Relaxed structures from a DFT study of TiCl4 adsorbed on bare TiC(100)

They can include metastable forms and reference structures, such as a clean host or a free molecule. Learned potentials proposed many of the starting structures, and made any amorphous part.

A slab (C52Cl4Ti53), relaxed in rev-vdW-DF2 with the first 52 atoms held:
109
Lattice="11.0101 0 0 0 11.0101 0 0 0 27.986" pbc="T T F"
C 0 0 4.998
Ti 2.117 0.424 4.998
C 4.235 0.847 4.998
Ti 6.352 1.27 4.998
C 8.469 1.694 4.998
Ti 10.587 2.117 4.998
C 1.694 2.541 4.998
Ti 3.811 2.965 4.998
C 5.928 3.387 4.998
Ti 8.046 3.811 4.998
C 10.163 4.235 4.998
Ti 1.27 4.658 4.998
C 3.387 5.082 4.998
Ti 5.505 5.505 4.998
C 7.622 5.928 4.998
Ti 9.74 6.352 4.998
C 0.847 6.776 4.998
Ti 2.965 7.199 4.998
C 5.082 7.622 4.998
Ti 7.199 8.046 4.998
C 9.316 8.469 4.998
Ti 0.424 8.893 4.998
C 2.541 9.316 4.998
Ti 4.658 9.74 4.998
C 6.776 10.163 4.998
Ti 8.893 10.587 4.998
Ti 0 0 7.156
C 2.117 0.424 7.156
Ti 4.235 0.847 7.156
C 6.352 1.27 7.156
Ti 8.469 1.694 7.156
C 10.587 2.117 7.156
Ti 1.694 2.541 7.156
C 3.811 2.965 7.156
Ti 5.928 3.387 7.156
C 8.046 3.811 7.156
Ti 10.163 4.235 7.156
C 1.27 4.658 7.156
Ti 3.387 5.082 7.156
C 5.505 5.505 7.156
Ti 7.622 5.928 7.156
C 9.74 6.352 7.156
Ti 0.847 6.776 7.156
C 2.965 7.199 7.156
Ti 5.082 7.622 7.156
C 7.199 8.046 7.156
Ti 9.316 8.469 7.156
C 0.424 8.893 7.156
Ti 2.541 9.316 7.156
C 4.658 9.74 7.156
Ti 6.776 10.163 7.156
C 8.893 10.587 7.156
Ti 2.12 0.423 9.281
C 4.233 0.846 9.305
Ti 6.361 1.28 9.309
C 8.466 1.703 9.333
Ti 10.577 2.126 9.309
C 1.697 2.542 9.305
Ti 3.814 2.964 9.286
C 5.936 3.39 9.333
Ti 8.046 3.811 9.32
C 10.155 4.232 9.333
Ti 1.268 4.658 9.286
C 3.385 5.08 9.305
Ti 5.515 5.497 9.309
C 7.625 5.92 9.333
Ti 9.73 6.342 9.309
C 0.85 6.776 9.305
Ti 2.962 7.199 9.281
C 5.081 7.624 9.305
Ti 7.199 8.043 9.286
C 9.315 8.472 9.305
Ti 0.424 8.896 9.281
C 2.541 9.316 9.305
Ti 4.658 9.737 9.281
C 6.777 10.16 9.305
Ti 8.893 10.589 9.286
C 0.001 11.008 9.305
Ti 4.231 0.834 11.381
Ti 1.703 2.532 11.378
Ti 3.378 5.09 11.378
Ti 0.851 6.788 11.381
Ti 5.069 7.627 11.381
Ti 9.325 8.478 11.378
Ti 2.541 9.316 11.383
Ti 6.767 10.154 11.378
Ti 0.013 11.006 11.381
C 2.119 0.416 11.488
C 6.322 1.235 11.464
Ti 8.482 1.626 11.48
C 10.623 2.088 11.463
C 3.791 2.958 11.481
Ti 5.861 3.374 11.48
Ti 10.231 4.248 11.48
C 1.29 4.665 11.481
C 5.47 5.535 11.464
Ti 7.608 5.996 11.48
C 9.769 6.388 11.464
C 2.963 7.206 11.488
C 7.192 8.066 11.481
C 0.43 8.894 11.488
C 4.651 9.739 11.488
C 8.899 10.567 11.481
C 8.046 3.811 11.659
Ti 8.046 3.811 13.619
Cl 8.484 1.551 14.04
Cl 5.786 3.372 14.04
Cl 10.306 4.251 14.04
Cl 7.607 6.071 14.04

A slab (C52Cl4Ti53), relaxed in vdW-DF2 with the first 52 atoms held:
109
Lattice="11.2415 0 0 0 11.2415 0 0 0 28.574" pbc="T T F"
C 0 0 5.103
Ti 2.161 0.433 5.103
C 4.324 0.864 5.103
Ti 6.485 1.297 5.103
C 8.647 1.73 5.103
Ti 10.809 2.161 5.103
C 1.73 2.594 5.103
Ti 3.891 3.027 5.103
C 6.053 3.459 5.103
Ti 8.215 3.891 5.103
C 10.376 4.324 5.103
Ti 1.297 4.755 5.103
C 3.459 5.188 5.103
Ti 5.621 5.621 5.103
C 7.782 6.053 5.103
Ti 9.945 6.485 5.103
C 0.864 6.918 5.103
Ti 3.027 7.351 5.103
C 5.188 7.782 5.103
Ti 7.351 8.215 5.103
C 9.512 8.647 5.103
Ti 0.433 9.079 5.103
C 2.594 9.512 5.103
Ti 4.755 9.945 5.103
C 6.918 10.376 5.103
Ti 9.079 10.809 5.103
Ti 0 0 7.307
C 2.161 0.433 7.307
Ti 4.324 0.864 7.307
C 6.485 1.297 7.307
Ti 8.647 1.73 7.307
C 10.809 2.161 7.307
Ti 1.73 2.594 7.307
C 3.891 3.027 7.307
Ti 6.053 3.459 7.307
C 8.215 3.891 7.307
Ti 10.376 4.324 7.307
C 1.297 4.755 7.307
Ti 3.459 5.188 7.307
C 5.621 5.621 7.307
Ti 7.782 6.053 7.307
C 9.945 6.485 7.307
Ti 0.864 6.918 7.307
C 3.027 7.351 7.307
Ti 5.188 7.782 7.307
C 7.351 8.215 7.307
Ti 9.512 8.647 7.307
C 0.433 9.079 7.307
Ti 2.594 9.512 7.307
C 4.755 9.945 7.307
Ti 6.918 10.376 7.307
C 9.079 10.809 7.307
Ti 2.165 0.432 9.47
C 4.321 0.863 9.501
Ti 6.498 1.313 9.514
C 8.644 1.743 9.538
Ti 10.793 2.174 9.514
C 1.735 2.596 9.502
Ti 3.894 3.026 9.478
C 6.066 3.462 9.538
Ti 8.215 3.891 9.511
C 10.363 4.321 9.538
Ti 1.295 4.756 9.478
C 3.453 5.186 9.502
Ti 5.637 5.608 9.514
C 7.785 6.04 9.538
Ti 9.931 6.469 9.514
C 0.869 6.919 9.501
Ti 3.023 7.351 9.47
C 5.187 7.786 9.501
Ti 7.35 8.213 9.478
C 9.51 8.652 9.502
Ti 0.433 9.083 9.47
C 2.594 9.512 9.499
Ti 4.755 9.941 9.47
C 6.92 10.371 9.502
Ti 9.08 10.812 9.478
C 0.001 11.238 9.501
Ti 4.319 0.843 11.609
Ti 1.743 2.579 11.607
Ti 3.445 5.203 11.607
Ti 0.869 6.939 11.609
Ti 5.167 7.787 11.609
Ti 9.527 8.66 11.607
Ti 2.594 9.512 11.611
Ti 6.903 10.363 11.607
Ti 0.021 11.237 11.609
C 2.166 0.424 11.712
C 6.453 1.255 11.686
Ti 8.666 1.636 11.733
C 10.852 2.129 11.685
C 3.874 3.02 11.708
Ti 5.96 3.439 11.733
Ti 10.47 4.343 11.733
C 1.314 4.763 11.708
C 5.579 5.654 11.686
Ti 7.762 6.146 11.733
C 9.977 6.528 11.686
C 3.024 7.358 11.712
C 7.343 8.232 11.708
C 0.44 9.082 11.712
C 4.748 9.942 11.712
C 9.087 10.793 11.708
C 8.215 3.891 11.967
Ti 8.215 3.891 13.93
Cl 8.667 1.583 14.363
Cl 5.907 3.438 14.363
Cl 10.523 4.345 14.363
Cl 7.762 6.199 14.363
